Relaxed structures: Fm-3m NaI(110) on Immm CsS(011)

3 cells of NaI(110) on 3 of CsS(011), with [001] along [11-1]; the film is strained by +3.9% and −1.2% in the plane and −1.3% along its normal. The learned potential PET-MAD placed the film on the substrate, for up to three pairs of terminations. DFT then relaxed up to 6 Å on each side of the interface, with the rest of the substrate held and the rest of the film rigid, and the same atoms of each slab alone.

The interface (24 Cs, 24 I, 24 Na and 24 S atoms), relaxed in r2SCAN+rVV10:
96
Lattice="2.5659 5.7597 0 -12.8294 5.7597 0 0 0 51.2" pbc="T T F"
Cs -5.136 2.55 6.745
Cs -0.004 2.55 6.745
Cs -7.702 8.31 6.745
S -10.271 6.061 7.248
S -5.139 6.061 7.248
S -0.007 6.061 7.248
S -2.573 1.634 8.894
S -10.27 7.394 8.894
S -5.139 7.394 8.894
Cs -7.705 5.11 9.396
Cs -2.573 5.11 9.396
Cs -10.271 10.87 9.396
Cs -2.566 1.47 12.391
Cs -10.264 7.229 12.391
Cs -5.132 7.229 12.391
S -7.698 4.945 12.911
S -2.566 4.945 12.911
S -10.264 10.705 12.911
S 0 0.525 14.535
S -7.698 6.285 14.535
S -2.566 6.285 14.535
Cs -5.132 4.001 15.055
Cs 0 4.001 15.055
Cs -7.698 9.761 15.055
Cs 0 0.376 18.046
Cs -7.698 6.135 18.046
Cs -2.566 6.135 18.046
S -5.132 3.851 18.566
S 0 3.851 18.566
S -7.698 9.611 18.566
S -10.264 5.191 20.19
S -5.132 5.191 20.19
S 0 5.191 20.19
Cs -2.566 2.907 20.71
Cs -10.264 8.667 20.71
Cs -5.132 8.667 20.71
Cs 0.158 5.168 23.638
Cs -5.293 4.826 23.71
Cs -10.179 4.906 23.787
S -2.462 2.934 24.086
S -5.269 8.182 24.223
S -10.222 8.517 24.26
S -2.474 4.396 25.607
S -10.165 9.84 25.913
S -5.272 9.267 26.038
Cs -0.038 1.881 26.18
Cs -7.873 7.055 26.251
Cs -2.285 7.735 26.326
Na -9.567 9.498 28.696
Na -5.121 8.093 28.761
I -6.059 4.972 28.936
I -10.595 6.482 28.94
I -2.194 2.341 29.156
Na -0.973 5.177 29.218
I -7.243 8.587 30.992
I 1.34 4.479 31.133
Na -8.392 5.657 31.051
I -2.981 6.621 31.092
Na 0.101 1.581 31.173
Na -4.232 3.717 31.175
Na -5.117 7.539 33.319
I -2.062 2.724 33.389
I -6.37 4.649 33.369
Na -0.804 5.621 33.37
I -10.593 6.526 33.375
Na -9.315 9.408 33.368
Na 0.067 1.756 35.587
Na -4.21 3.676 35.587
I 1.35 4.636 35.587
Na -8.486 5.596 35.587
I -2.927 6.556 35.587
I -7.203 8.476 35.587
I -2.071 2.716 37.814
I -6.348 4.636 37.814
Na -0.788 5.596 37.814
I -10.624 6.556 37.814
Na -5.065 7.516 37.814
Na -9.341 9.436 37.814
Na 0.067 1.756 40.041
Na -4.21 3.676 40.041
I 1.35 4.636 40.041
Na -8.486 5.596 40.041
I -2.927 6.556 40.041
I -7.203 8.476 40.041
I -2.071 2.721 42.227
I -6.348 4.641 42.227
I -10.624 6.561 42.227
Na -0.786 5.601 42.371
Na -5.062 7.52 42.371
Na -9.338 9.44 42.371
Na 0.065 1.762 44.223
Na -4.212 3.682 44.223
Na -8.488 5.602 44.223
I 1.347 4.64 44.512
I -2.929 6.56 44.512
I -7.206 8.48 44.512

The strained slab of Fm-3m NaI(110) alone (24 I and 24 Na atoms), relaxed in r2SCAN+rVV10:
48
Lattice="2.5659 5.7597 0 -12.8294 5.7597 0 0 0 28.8" pbc="T T F"
I -2.076 2.729 6.587
I -6.357 4.639 6.589
I -10.622 6.581 6.591
Na -0.785 5.607 6.902
Na -5.072 7.514 6.902
Na -9.326 9.48 6.91
Na 0.067 1.775 8.708
Na -4.213 3.683 8.712
Na -8.49 5.61 8.717
I 1.351 4.648 8.907
I -2.928 6.561 8.903
I -7.2 8.485 8.907
I -2.064 2.717 11.06
I -6.344 4.641 11.06
Na -0.793 5.603 11.125
I -10.621 6.559 11.063
Na -5.06 7.523 11.126
Na -9.342 9.439 11.126
Na 0.072 1.756 13.289
Na -4.205 3.676 13.289
I 1.354 4.636 13.289
Na -8.481 5.596 13.289
I -2.922 6.556 13.289
I -7.198 8.476 13.289
I -2.067 2.716 15.516
I -6.343 4.636 15.516
Na -0.784 5.596 15.516
I -10.62 6.556 15.516
Na -5.06 7.516 15.516
Na -9.337 9.436 15.516
Na 0.072 1.756 17.742
Na -4.205 3.676 17.742
I 1.354 4.636 17.742
Na -8.481 5.596 17.742
I -2.922 6.556 17.742
I -7.198 8.476 17.742
I -2.066 2.721 19.928
I -6.343 4.641 19.928
I -10.619 6.561 19.928
Na -0.781 5.601 20.073
Na -5.057 7.521 20.073
Na -9.334 9.441 20.073
Na 0.069 1.762 21.924
Na -4.207 3.682 21.924
Na -8.483 5.602 21.924
I 1.352 4.64 22.213
I -2.925 6.56 22.213
I -7.201 8.48 22.213
